Relaxed structures from a DFT study of these cases:
- the reaction Li* + NMe3(g) → Li(NMe3)* at a top Li atom (originally bonded to 5 F) on LiF(100)
- the reaction Li(NMe3)* + F* → Li vacancy + LiF(NMe3)(g) at a top Li atom (originally bonded to 5 F) on LiF(100)
- the reaction Li* + F* → Li vacancy + LiF(g) at a top Li atom (originally bonded to 5 F) on LiF(100)
- the reaction Li* + F* + NMe3(g) → Li vacancy + LiF(NMe3)(g) at a top Li atom (originally bonded to 5 F) on LiF(100)
- the etch reaction LiF(s) + NMe3(g) → LiF(NMe3)(g) of bulk LiF (Fm-3m)
- a top Li atom (originally bonded to 5 F) carrying 1 NMe3 on LiF(100)

They can include metastable forms and reference structures, such as a clean host or a free molecule. Learned potentials proposed many of the starting structures, and made any amorphous part.

A slab (C3F75H9Li75N), relaxed in r2SCAN+rVV10 with the first 60 atoms held:
163
Lattice="11.5842 0 0 -5.4514 10.2214 0 0 0 27.5" pbc="T T F"
F 0 0 6
F 2.726 0.682 6
F 5.452 1.363 6
F 8.177 2.044 6
F -0.681 2.726 6
F 2.045 3.407 6
F 4.77 4.088 6
F 7.496 4.77 6
F -1.363 5.451 6
F 1.363 6.133 6
F 4.089 6.814 6
F 6.814 7.496 6
F -2.044 8.177 6
F 0.682 8.859 6
F 3.407 9.54 6
Li 7.155 0.34 6.057
Li 9.881 1.022 6.057
Li 1.022 1.703 6.057
Li 3.748 2.385 6.057
Li 6.473 3.066 6.057
Li 9.199 3.748 6.058
Li 0.341 4.429 6.057
Li 3.066 5.111 6.057
Li 5.792 5.792 6.057
Li -3.066 6.473 6.057
Li -0.341 7.155 6.058
Li 2.385 7.836 6.057
Li 5.111 8.518 6.057
Li -3.748 9.199 6.057
Li -1.022 9.881 6.058
Li 0 0 7.998
F 7.155 0.341 8.009
Li 2.725 0.681 7.998
F 9.881 1.022 8.008
Li 5.451 1.363 7.999
F 1.023 1.704 8.008
Li 8.177 2.044 7.998
F 3.748 2.385 8.009
Li -0.682 2.725 7.998
F 6.474 3.067 8.008
Li 2.044 3.407 7.998
F 9.2 3.748 8.008
Li 4.77 4.088 7.998
F 0.341 4.429 8.008
Li 7.495 4.77 7.998
F 3.067 5.111 8.009
Li -1.363 5.451 7.998
F 5.793 5.792 8.008
Li 1.363 6.133 7.998
F -3.066 6.474 8.008
Li 4.088 6.814 7.998
F -0.34 7.155 8.008
Li 6.814 7.495 7.998
F 2.385 7.837 8.009
Li -2.045 8.177 7.998
F 5.111 8.518 8.008
Li 0.681 8.858 7.998
F -3.747 9.199 8.008
Li 3.407 9.54 7.998
F -1.022 9.881 8.008
F 0 0.001 9.994
Li 7.156 0.341 9.991
F 2.726 0.682 9.993
Li 9.881 1.022 9.992
F 5.452 1.362 9.995
Li 1.023 1.703 9.991
F 8.177 2.043 9.993
Li 3.751 2.389 9.994
F -0.681 2.725 9.994
Li 6.473 3.07 9.994
F 2.044 3.407 9.994
Li 9.196 3.75 9.994
F 4.77 4.089 9.995
Li 0.341 4.43 9.991
F 7.496 4.77 9.995
Li 3.07 5.111 9.994
F -1.362 5.451 9.993
Li 5.792 5.793 10
F 1.363 6.133 9.993
Li -3.07 6.473 9.993
F 4.089 6.815 9.994
Li -0.341 7.154 9.991
F 6.815 7.497 9.995
Li 2.389 7.834 9.994
F -2.043 8.177 9.993
Li 5.112 8.514 9.994
F 0.682 8.859 9.994
Li -3.749 9.196 9.994
F 3.408 9.541 9.994
Li -1.023 9.881 9.991
F 7.156 0.341 11.981
Li 2.726 0.682 11.984
F 9.881 1.022 11.981
Li 5.451 1.365 11.985
F 1.022 1.704 11.98
Li 8.178 2.046 11.985
F 3.747 2.384 11.979
Li -0.681 2.726 11.988
F 6.475 3.063 11.978
Li 2.046 3.407 11.985
F 9.201 3.747 11.979
Li 4.784 4.11 12.006
F 0.341 4.429 11.98
Li 7.474 4.782 12.007
F 3.063 5.109 11.977
Li -1.364 5.449 11.984
F 5.792 5.794 11.984
Li 1.364 6.133 11.985
F -3.062 6.474 11.978
Li 4.108 6.803 12.005
F -0.341 7.155 11.979
Li 6.804 7.477 12.005
F 2.382 7.838 11.976
Li -2.046 8.177 11.984
F 5.11 8.522 11.98
Li 0.681 8.86 11.984
F -3.745 9.203 11.976
Li 3.407 9.538 11.985
F -1.022 9.881 11.979
Li -5.45 10.22 11.986
Li 7.156 0.341 13.926
Li 9.88 1.024 13.927
Li 1.022 1.705 13.927
Li 3.748 2.384 13.919
Li 6.474 3.069 13.907
Li 9.201 3.747 13.92
Li 0.341 4.43 13.927
Li 3.07 5.107 13.907
Li -3.066 6.47 13.907
Li -0.341 7.155 13.925
Li 2.378 7.837 13.911
Li 5.111 8.519 13.914
Li -3.742 9.204 13.911
Li -1.019 9.881 13.922
F 0.001 0.001 13.997
F 2.726 0.682 13.99
F 5.453 1.361 13.993
F 8.178 2.042 13.996
F -0.681 2.726 13.993
F 2.043 3.408 13.996
F 4.763 4.07 13.988
F 7.512 4.757 13.989
F -1.362 5.452 13.996
F 1.36 6.131 13.995
F 4.059 6.825 13.98
F 6.836 7.519 13.98
F -2.039 8.177 13.995
F 0.682 8.858 13.99
F 3.408 9.54 13.998
Li 5.789 5.806 14.187
N 5.741 5.981 16.406
H 4.418 7.602 16.365
H 6.14 8.035 16.365
H 3.758 5.323 16.531
H 7.799 6.339 16.533
H 4.976 4.043 16.622
H 7.332 4.635 16.624
C 5.397 7.35 16.775
C 4.74 5.061 16.93
C 7.058 5.644 16.932
H 5.364 7.483 17.869
H 4.686 5.097 18.031
H 7.087 5.703 18.033

A molecule (C3FH9LiN), relaxed in r2SCAN+rVV10:
15
C3FH9LiN
Li 0.607 -0.654 -1.959
F 2.009 0.059 -2.298
N -0.167 -0.182 -0.143
C 0.994 -0.563 0.674
C -0.177 1.279 -0.303
C -1.403 -0.633 0.489
H 1.902 -0.251 0.156
H 1.01 -1.646 0.806
H 0.952 -0.093 1.667
H 0.738 1.58 -0.815
H -0.243 1.785 0.671
H -1.039 1.576 -0.904
H -2.259 -0.352 -0.126
H -1.534 -0.186 1.486
H -1.391 -1.717 0.598
